Relaxed crystal structures

Cs3AuO (P63/mmc), relaxed in PBE:
{"group": "P6_3/mmc", "cell": {"a": 8.082, "c": 7.227}, "sites": [["Cs", "6h", 0.1561, 0.3122, 0.25], ["Au", "2d", "1/3", "2/3", 0.75], ["O", "2a", 0, 0, 0]]}

K2AuBi (Cmcm), relaxed in PBE:
{"group": "Cmcm", "cell": {"a": 10.865, "b": 7.922, "c": 6.861}, "sites": [["K", "8g", 0.1708, 0.6819, 0.25], ["Au", "4a", 0, 0, 0], ["Bi", "4c", 0, 0.2757, 0.25]]}

Cs3KO (P63/mmc), relaxed in PBE:
{"group": "P6_3/mmc", "cell": {"a": 10.1, "c": 7.516}, "sites": [["Cs", "6h", 0.1253, 0.2506, 0.25], ["K", "2d", "1/3", "2/3", 0.75], ["O", "2a", 0, 0, 0]]}

Cs3KAu4 (Pm-3m), relaxed in PBE:
{"group": "Pm-3m", "cell": {"a": 7.303}, "sites": [["K", "1a", 0, 0, 0], ["Cs", "3c", 0, 0.5, 0.5], ["Au", "1b", 0.5, 0.5, 0.5], ["Au", "3d", 0.5, 0, 0]]}

CsAu (Fm-3m), relaxed in PBE:
{"group": "Fm-3m", "cell": {"a": 7.431}, "sites": [["Cs", "4a", 0, 0, 0], ["Au", "4b", 0.5, 0.5, 0.5]]}

Cs4KAu5 (R-3m), relaxed in PBE:
{"group": "R-3m", "cell": {"a": 5.178, "c": 62.876}, "sites": [["K", "3a", 0, 0, 0], ["Cs", "6c", 0, 0, 0.2013], ["Cs", "6c", 0, 0, 0.3961], ["Au", "6c", 0, 0, 0.0974], ["Au", "6c", 0, 0, 0.3054], ["Au", "3b", 0, 0, 0.5]]}

Cs7Au5O2 (Immm), relaxed in PBE:
{"group": "Immm", "cell": {"a": 6.172, "b": 9.777, "c": 17.718}, "sites": [["Cs", "2d", 0.5, 0, 0.5], ["Cs", "4h", 0, 0.2916, 0.5], ["Cs", "8l", 0, 0.2186, 0.1668], ["Au", "2a", 0, 0, 0], ["Au", "4j", 0.5, 0, 0.1873], ["Au", "4i", 0, 0, 0.3567], ["O", "4g", 0, 0.2077, 0]]}

Cs5KAu4 (I4/m), relaxed in PBE:
{"group": "I4/m", "cell": {"a": 12.084, "c": 7.75}, "sites": [["K", "2a", 0, 0, 0], ["Cs", "2b", 0, 0, 0.5], ["Cs", "8h", 0.3406, 0.8807, 0], ["Au", "8h", 0.3789, 0.1959, 0]]}

Cs4KAu5 (P3m1), relaxed in PBE:
{"group": "P3m1", "cell": {"a": 5.262, "c": 21.84}, "sites": [["Au", "1a", 0, 0, 0], ["K", "1b", "1/3", "2/3", 0.077], ["Au", "1b", "1/3", "2/3", 0.2189], ["Cs", "1c", "2/3", "1/3", 0.3054], ["Au", "1a", 0, 0, 0.4102], ["Cs", "1b", "1/3", "2/3", 0.5019], ["Au", "1c", "2/3", "1/3", 0.6066], ["Cs", "1a", 0, 0, 0.6983], ["Au", "1b", "1/3", "2/3", 0.8031], ["Cs", "1c", "2/3", "1/3", 0.8947]]}
